Relaxed crystal structures

TiSe (P63/mmc), relaxed in r2SCAN:
{"group": "P6_3/mmc", "cell": {"a": 3.451, "c": 26.905}, "sites": [["Ti", "2a", 0, 0, 0], ["Ti", "4e", 0, 0, 0.1247], ["Ti", "2b", 0, 0, 0.25], ["Se", "4f", "1/3", "2/3", 0.0632], ["Se", "4f", "1/3", "2/3", 0.1876]]}

TiSe (R-3m), relaxed in r2SCAN:
{"group": "R-3m", "cell": {"a": 3.435, "c": 91.207}, "sites": [["Ti", "3a", 0, 0, 0], ["Ti", "6c", 0, 0, 0.0369], ["Ti", "6c", 0, 0, 0.0739], ["Ti", "6c", 0, 0, 0.1109], ["Ti", "6c", 0, 0, 0.1476], ["Se", "6c", 0, 0, 0.352], ["Se", "6c", 0, 0, 0.3888], ["Se", "6c", 0, 0, 0.4257], ["Se", "6c", 0, 0, 0.4627], ["Se", "3b", 0, 0, 0.5]]}
